Relaxed point defects in Ag2HgGeSe2S2 (C2)

Each is one defect in a periodic cell, named by the atoms that it adds and removes. Nearby atoms may have rearranged, and its site needn't be the most stable one. Unless it was free, the lattice is the bulk crystal's, which may come from another functional.

Ge in place of one S atom (Ag12Ge7Hg6S11Se12), loosely relaxed in r2SCAN+rVV10:
48
Lattice="3.9668 -8.5301 5.2392 3.9668 8.5301 5.2392 -5.0442 0 10.3666" pbc="T T T"
S 0.521 -1.246 1.942
Ag 1.513 -2.603 3.761
Se -0.377 1.714 3.9
Ag 2.149 3.528 3.912
Hg 3.939 -6.052 5.305
Hg 3.868 -0.335 5.352
Hg 3.983 5.457 5.363
Se 1.724 -1.603 6.17
Ag -0.126 0.623 6.307
Se 1.787 4.25 6.336
S -1.865 -1.176 6.964
S 4.494 1.605 7.022
Ge 4.389 -4.69 7.364
Ge 2.546 -3.125 7.876
Ge 2.74 2.689 7.876
S 1.005 1.404 8.425
Ag 5.43 -0.086 8.549
S 0.659 -4.09 8.576
Ag -0.935 2.955 8.731
Ag -1.046 -2.272 9.005
Se -2.921 1.234 9.396
Se 3.499 -1.673 9.562
Se 3.66 3.997 9.64
Hg 1.383 -5.871 10.367
Hg 1.421 -0.338 10.455
Hg 1.624 5.393 10.506
Se 5.673 0.98 11.042
Se -0.525 3.986 11.165
Se -0.726 -1.508 11.478
Ag -2.666 0.404 11.869
Ag 4.057 2.848 12.025
Ag 3.751 -2.32 12.129
S 1.939 -4.091 12.322
S 1.993 1.41 12.394
Ge 6.617 -0.062 12.921
Ge 0.237 8.384 12.904
Ge 0.259 2.659 13
Ge 0.123 -3.053 13.102
S -1.643 -4.246 13.697
S -1.499 1.5 13.745
S 5.02 -1.221 13.94
Ag 2.708 -0.13 14.219
Se 1.034 4.24 14.638
Se 0.903 -1.87 15.072
Se 3.315 1.249 16.426
Ag 1.431 3.152 16.946
Ag 1.365 -3.142 17.407
S 2.498 -1.397 18.851

Ge in place of one S atom (Ag12Ge7Hg6S11Se12, charge +2), loosely relaxed in r2SCAN+rVV10:
48
Lattice="3.9668 -8.5301 5.2392 3.9668 8.5301 5.2392 -5.0442 0 10.3666" pbc="T T T"
S 0.48 -1.221 1.74
Ag 1.552 -2.429 3.573
Ag 1.852 2.953 3.949
Se -0.393 1.504 4.145
Hg 3.856 5.35 5.316
Hg 3.789 -0.417 5.355
Se 1.547 -1.576 6.033
Se 1.733 4.094 6.266
Ag -0.2 0.55 6.53
S -1.975 -1.232 6.941
S 4.492 1.444 7.074
Ge 2.408 -3.222 7.514
Ge 2.715 8.455 7.768
Ge 2.784 2.621 7.858
Ge 4.769 -3.593 8.044
S 1.081 1.317 8.512
S 0.706 -4.132 8.571
Ag -0.864 2.882 8.621
Ag -1.234 -2.57 8.816
Ag 5.529 0.276 9.005
Se 3.669 -1.796 9.303
Se -2.865 1.25 9.424
Se 3.728 4.101 9.464
Hg 1.397 -5.889 10.41
Hg 1.605 5.358 10.409
Hg 1.19 -0.092 10.636
Se -0.478 3.877 11.123
Se -0.67 -1.749 11.29
Se 5.726 1.382 11.359
Ag -2.49 0.167 11.785
Ag 3.804 -2.286 11.852
Ag 3.707 3.225 11.88
S 2.033 -4.081 12.306
S 2.046 1.471 12.483
Ge 0.205 8.374 12.939
Ge 0.214 -3.066 13.09
Ge 0.241 2.666 13.069
S -1.468 1.37 13.666
S -1.591 -4.153 13.808
S 5.007 -1.324 13.767
Ag 2.909 -0.051 14.254
Se 0.965 4.119 14.811
Se 0.918 -1.684 14.926
Hg -1.203 -6.294 15.272
Se 3.301 1.281 16.495
Ag 1.784 -2.872 17.077
Ag 1.391 3.041 17.201
S 2.421 -1.333 18.928

Ge in place of one S atom (Ag12Ge7Hg6S11Se12, charge +1, atomic moments summing to 0.7 μB), loosely relaxed in r2SCAN+rVV10:
48
Lattice="3.9668 -8.5301 5.2392 3.9668 8.5301 5.2392 -5.0442 0 10.3666" pbc="T T T"
S 0.534 -1.214 1.945
Ag 1.475 -2.626 3.749
Se -0.405 1.728 3.922
Ag 2.202 3.48 3.9
Hg 3.853 -0.321 5.372
Hg 4.004 5.481 5.395
Se 1.725 -1.625 6.162
Ag -0.106 0.575 6.304
Se 1.784 4.252 6.289
S -1.889 -1.17 6.965
S 4.478 1.599 7.04
Ge 4.357 -4.731 7.425
Ge 2.534 -3.104 7.902
Ge 2.712 2.685 7.858
S 1.006 1.369 8.411
S 0.643 -4.066 8.584
Ag 5.456 -0.062 8.592
Ag -0.903 2.915 8.692
Ag -1.093 -2.283 9.001
Se -2.904 1.224 9.387
Se 3.511 -1.65 9.566
Se 3.607 4.016 9.622
Hg 1.354 -5.82 10.381
Hg 1.421 -0.347 10.497
Hg 1.586 5.421 10.548
Se 5.726 1.086 11.045
Se -0.536 3.939 11.156
Se -0.725 -1.524 11.471
Ag -2.632 0.399 11.849
Ag 4.038 2.894 12.001
Ag 3.767 -2.335 12.112
S 1.948 -4.087 12.345
S 2.014 1.421 12.406
Ge 6.632 -0.034 12.928
Ge 0.202 8.379 12.898
Ge 0.272 2.653 13.02
Ge 0.131 -3.039 13.107
S -1.644 -4.228 13.711
S -1.481 1.472 13.736
S 5.035 -1.22 13.903
Ag 2.744 -0.145 14.205
Se 1.034 4.225 14.678
Se 0.898 -1.838 15.066
Hg -1.051 -6.022 15.599
Se 3.307 1.25 16.417
Ag 1.425 3.103 16.992
Ag 1.367 -3.181 17.338
S 2.471 -1.432 18.828
